Relaxed point defects in Sr4Ti3O10 (I4/mmm)

Each is one defect in a periodic cell, named by the atoms that it adds and removes. Nearby atoms may have rearranged, and its site needn't be the most stable one. Unless it was free, the lattice is the bulk crystal's, which may come from another functional.

Y in place of one Ti atom (O50Sr20Ti14Y, charge -1), loosely relaxed in r2SCAN:
85
Lattice="7.8092 3.9046 0 3.9046 -7.8092 0 1.9523 1.9523 -14.0721" pbc="T T T"
Ti 9.743 -1.95 -14.056
Ti 9.771 1.923 -14.063
O 7.792 -1.945 -14.049
O 9.722 -0.018 -14.005
O 5.857 -3.752 -13.806
O 4.056 1.921 -13.832
Sr 7.876 -3.864 -12.125
O 9.833 -1.996 -12.118
O 5.832 -1.771 -12.069
Sr 3.951 -0.015 -12.102
Sr 7.816 0.008 -12.143
Sr 11.692 0.041 -12.105
O 5.994 1.923 -12.062
O 9.763 2.03 -12.11
Sr 7.768 3.831 -12.098
O 5.644 -6.063 -11.94
O 5.86 -3.903 -10.226
O 9.763 -3.898 -10.154
Ti 5.884 -1.952 -10.153
O 7.809 -1.949 -10.2
O 9.757 -0.003 -10.202
O 3.903 1.955 -10.208
Ti 5.864 -5.864 -10.1
O 3.904 -1.961 -10.149
Ti 9.787 -1.94 -10.096
O 5.85 0.018 -10.076
Ti 5.868 1.945 -10.125
O 7.827 1.962 -10.098
Ti 9.771 1.966 -10.083
O 11.685 -1.938 -10.005
O 9.777 3.878 -9.999
Sr 3.934 -3.871 -8.365
Sr 7.812 -3.91 -8.373
Sr 3.939 0.008 -8.357
Sr 7.814 -0.009 -8.366
Sr 7.789 3.892 -8.356
O 5.875 -1.982 -8.177
O 9.665 -1.934 -8.166
O 9.787 1.858 -8.152
O 5.834 1.985 -8.163
O 5.898 -5.802 -8.134
O 7.829 -3.944 -5.918
O 3.875 -3.819 -5.926
O 3.997 -0.019 -5.915
O 7.791 0.035 -5.902
O 7.76 3.844 -5.944
Sr 5.888 -5.851 -5.724
Sr 9.733 -1.97 -5.723
Sr 5.856 -1.944 -5.716
Sr 9.743 1.909 -5.711
Sr 5.853 1.953 -5.706
O 3.886 -5.833 -4.08
O 1.978 -0.018 -4.079
Ti 3.904 -3.926 -3.997
O 5.832 -3.916 -3.988
Ti 7.809 -3.904 -3.95
O 7.812 -1.973 -4.012
Ti 3.889 -0.021 -3.981
Ti 7.814 3.902 -3.976
O 9.759 -3.912 -3.866
O 3.905 -1.954 -3.88
O 5.855 -0.005 -3.884
Ti 7.793 -0.011 -3.929
O 9.756 0.004 -3.927
O 3.896 1.943 -3.92
O 7.802 1.948 -3.853
O 8.021 4.111 -2.139
Sr 5.91 -5.8 -1.984
O 3.904 -3.984 -1.964
O 7.657 -3.87 -2.022
Sr 1.977 -1.999 -1.973
Sr 9.725 -1.939 -1.982
O 7.829 -0.188 -2.007
O 3.835 0.026 -1.968
Sr 5.797 1.896 -1.954
Sr 5.858 -1.963 -1.937
O 9.607 -3.869 -0.267
O 7.773 1.796 -0.268
O 3.934 -1.94 -0.067
Ti 3.906 -3.884 -0.017
Ti 3.932 -0.01 -0.021
O 5.868 -0.026 -0.026
O 9.757 0.008 -0.005
O 3.906 1.951 -0.014
Y 7.808 3.902 -0.004

Y in place of one Ti atom (O50Sr20Ti14Y, charge +1), loosely relaxed in r2SCAN:
85
Lattice="7.8092 3.9046 0 3.9046 -7.8092 0 1.9523 1.9523 -14.0721" pbc="T T T"
O 5.865 0.009 -14.002
O 9.746 3.94 -13.985
O 5.861 -5.53 -12.253
Sr 7.897 -3.866 -12.283
Sr 3.924 -0.013 -12.272
Sr 11.627 0.015 -12.287
Sr 7.835 0.04 -12.24
O 9.786 1.858 -12.173
Sr 7.778 3.887 -12.24
O 5.811 -2.149 -12.125
O 9.739 -1.936 -12.149
O 5.872 2.001 -12.125
O 5.826 -0.007 -10.265
O 9.961 3.794 -10.341
O 9.952 -3.852 -10.159
O 3.967 -2.268 -10.197
O 7.699 -2.237 -10.234
Ti 9.736 -1.908 -10.187
Ti 5.849 -1.815 -10.201
O 9.515 -0.023 -10.191
Ti 9.753 1.925 -10.224
O 7.853 1.998 -10.223
Ti 5.896 2.071 -10.2
Y 5.868 -5.832 -10.147
O 11.583 -1.681 -10.129
O 4.054 2.23 -10.081
Sr 3.987 -0.059 -8.367
Sr 7.769 0.035 -8.37
Sr 8.037 -3.785 -8.277
O 5.851 -1.977 -8.266
Sr 11.44 0.063 -8.281
Sr 7.789 3.805 -8.338
O 9.662 -1.877 -8.177
O 5.969 1.911 -8.193
O 9.761 1.993 -8.22
O 5.845 -4.912 -8.018
O 1.969 1.397 -7.944
O 3.808 -3.87 -5.86
O 7.896 -3.854 -5.855
O 3.977 -0.019 -5.916
O 7.814 -0.008 -5.908
O 7.723 3.932 -5.891
Sr 5.872 -1.971 -5.744
Sr 9.763 -1.927 -5.682
Sr 5.866 1.961 -5.71
Sr 9.746 1.986 -5.709
Sr 5.843 -5.794 -5.622
O 5.849 -3.861 -3.954
Ti 7.828 -3.886 -3.953
O 1.954 0.022 -3.967
Ti 3.921 0.005 -4.003
Ti 7.808 0.015 -3.983
O 7.802 1.965 -3.968
Ti 7.807 3.914 -3.961
O 3.902 -5.831 -3.875
Ti 3.897 -3.87 -3.946
O 3.891 -1.92 -3.948
O 7.802 -1.927 -3.881
O 5.856 0.014 -3.918
O 9.744 0.02 -3.878
O 3.903 1.965 -3.931
O 9.757 -3.88 -3.849
Sr 5.872 -5.858 -1.991
O 7.755 -3.92 -1.973
O 3.921 -3.78 -1.978
Sr 1.956 -1.936 -1.99
Sr 5.863 -1.94 -1.982
Sr 9.76 -1.932 -1.986
O 3.906 -0.017 -1.97
O 7.784 0.087 -1.969
Sr 5.861 1.962 -1.979
O 7.842 3.838 -1.998
O 3.897 -5.819 -0.234
Ti 3.913 -7.78 -0.068
O 1.948 -3.858 -0.052
Ti 3.921 -3.924 -0.067
Ti 7.815 -3.894 -0.076
O 9.747 -3.896 -0.067
O 7.805 -1.939 -0.087
Ti 3.91 -0.01 -0.076
Ti 7.812 0.024 -0.073
O 7.806 -5.847 -0.03
O 5.845 -3.886 -0.006
O 1.959 -0.006 -0.038
O 5.854 0.025 -0.012
